Relaxed structures from a DFT study of an interstitial O2 molecule in amorphous In-Ga-Zn oxide (In:Ga:Zn = 2:3:1)

They can include metastable forms and reference structures, such as a clean host or a free molecule. Learned potentials proposed many of the starting structures, and made any amorphous part.

A periodic cell (Ga36In24O104Zn12, charge -2), relaxed in HSE06:
176
Lattice="12.9819 0 0 0 12.9819 0 0 0 12.9819" pbc="T T T"
O 0.346 9.391 0.166
Ga 8.641 4.745 0.269
Ga 2.812 3.115 0.664
O 3.659 9.03 0.738
O 7.07 3.884 0.761
O 7.031 10.842 0.821
Ga 8.833 10.529 0.86
O 12.756 2.562 1.044
In 0.918 0.788 1.061
Ga 0.347 6.053 1.051
O 11.751 7.21 1.118
O 6.575 7.935 1.092
O 1.759 11.746 1.084
O 10.093 4.169 1.209
O 1.75 4.563 1.207
In 11.423 9.233 1.279
In 6.806 12.893 1.259
O 4.259 4.079 1.449
Ga 3.233 5.737 1.377
O 9.293 8.793 1.397
Zn 1.766 8.94 1.446
In 3.781 11.053 1.579
O 10.313 1.108 1.816
O 1.706 7.071 1.866
Ga 4.979 8.345 1.894
O 4.88 12.739 1.99
O 2.68 1.762 2.082
Ga 5.897 3.903 2.211
Ga 7.972 7.837 2.285
Ga 9.902 2.811 2.42
O 4.338 6.742 2.49
O 9.656 11.145 2.502
Ga 12.848 3.458 2.608
O 12.517 5.248 2.564
O 8.534 6.098 2.569
In 10.657 6.262 2.61
O 12.54 10.136 2.806
O 5.839 2.185 2.947
O 4.971 9.844 2.949
O 7.95 0.351 2.985
Ga 4.257 1.165 2.995
O 2.352 9.993 3.025
Ga 9.73 12.856 3.046
O 0.399 0.204 3.079
Ga 1.064 11.347 3.062
O 8.4 3.118 3.483
O 6.211 4.985 3.638
O 2.791 12.513 3.582
O 11.267 3.093 3.657
Zn 1.657 7.207 3.82
O 10.871 8.054 3.842
O 7.908 8.792 3.849
Zn 9.56 9.781 3.928
O 0.971 2.954 3.986
Ga 1.815 1.286 4.106
Ga 7.205 1.624 4.106
Ga 8.038 4.891 4.133
O 2.443 5.507 4.354
In 4.466 6.207 4.509
Ga 3.845 9.89 4.468
O 9.891 5.452 4.636
Ga 12.332 9.429 4.553
O 10.567 0.194 4.658
O 3.602 1.732 4.655
O 3.352 11.907 4.743
O 3.345 8.077 4.814
O 6.072 0.22 4.893
Zn 12.419 12.768 4.862
O 0.532 11.107 5.02
Ga 11.14 4.197 5.138
O 0.503 8.113 5.095
Ga 1.362 4.326 5.172
O 6.143 7.273 5.401
O 10.834 10.151 5.378
Zn 10.131 7.315 5.491
Ga 7.174 8.827 5.566
O 5.579 10.053 5.587
O 1.074 0.584 5.721
O 12.672 5.01 5.722
Ga 6.573 11.677 5.784
O 7.866 1.905 5.879
O 8.078 10.651 5.895
O 7.531 4.654 6.024
In 9.783 1.289 6.205
In 4.697 0.99 6.309
O 2.967 10.265 6.347
Ga 1.91 11.857 6.27
O 4.623 5.264 6.407
O 10.568 3.164 6.546
In 2.082 8.368 6.481
Ga 6.355 5.942 6.612
O 8.571 7.94 6.571
O 1.984 3.496 6.668
In 9.848 10.741 7.076
Ga 7.309 3.158 7.168
O 10.963 7.198 7.285
O 3.075 0.334 7.42
O 1.799 6.402 7.405
O 5.709 12.191 7.36
O 5.6 2.463 7.52
O 9.524 12.776 7.531
In 1.442 1.736 7.594
In 12.7 6.211 7.596
In 4.683 10.154 7.59
O 12.355 1.433 7.782
In 3.192 4.839 7.797
O 0.81 8.832 8.125
O 1.331 11.7 8.139
Ga 11.516 3.051 8.165
Ga 9.427 7.691 8.216
O 3.759 8.314 8.153
O 11.594 11.219 8.2
O 6.522 6.241 8.347
O 6.377 9.212 8.38
O 12.377 4.499 8.739
Ga 0.156 10.412 8.731
O 8.098 3.565 8.765
O 9.449 9.508 8.85
In 11.072 0.11 8.929
O 10.353 2.08 9.183
O 2.974 3.318 9.167
Ga 2.627 12.608 9.246
Zn 4.779 2.565 9.299
In 2.175 7.558 9.296
O 4 11.202 9.297
Zn 5.642 12.485 9.275
In 5.386 7.636 9.397
O 1.58 1.149 9.644
Zn 7.597 9.858 9.627
O 3.684 6.059 9.72
O 9.135 6.585 9.658
O 0.28 6.733 9.74
In 7.434 5.216 9.884
O 4.418 0.782 10.078
O 6.957 11.633 10.405
Ga 9.196 2.637 10.453
O 5.618 3.921 10.57
O 12.621 10.203 10.554
O 9.989 12.211 10.582
O 7.747 1.464 10.651
Ga 2.001 2.625 10.743
Ga 12.859 5.144 10.673
In 10.307 10.031 10.873
Ga 3.567 10.384 10.936
O 6.287 6.606 11.016
O 2.303 8.827 11.004
O 5.004 9.124 11.05
O 2.27 11.789 11.027
Ga 8.24 12.748 11.065
O 0.413 3.459 11.153
Ga 4.211 5.053 11.219
Ga 10.121 6.517 11.271
O 11.003 8.114 11.285
O 11.145 5.005 11.37
O 8.366 4.004 11.456
In 0.1 8.134 11.457
O 8.124 9.404 11.478
O 3.255 3.593 11.834
O 10.347 2.068 11.881
In 6.622 2.76 11.978
Zn 6.304 10.399 12.039
In 3.979 0.353 12.082
Zn 3.793 7.966 12.109
O 0.567 6.239 12.211
Zn 7.362 7.68 12.226
In 0.653 11.233 12.187
Zn 11.783 3.232 12.401
O 4.469 11.352 12.418
O 2.291 1.486 12.501
O 3.859 6.191 12.639
O 8.847 6.433 12.608
O 12.55 12.88 12.689
In 10.567 0.248 12.828
O 5.751 1.168 12.862
O 10.497 10.699 12.917
O 8.531 12.744 12.901
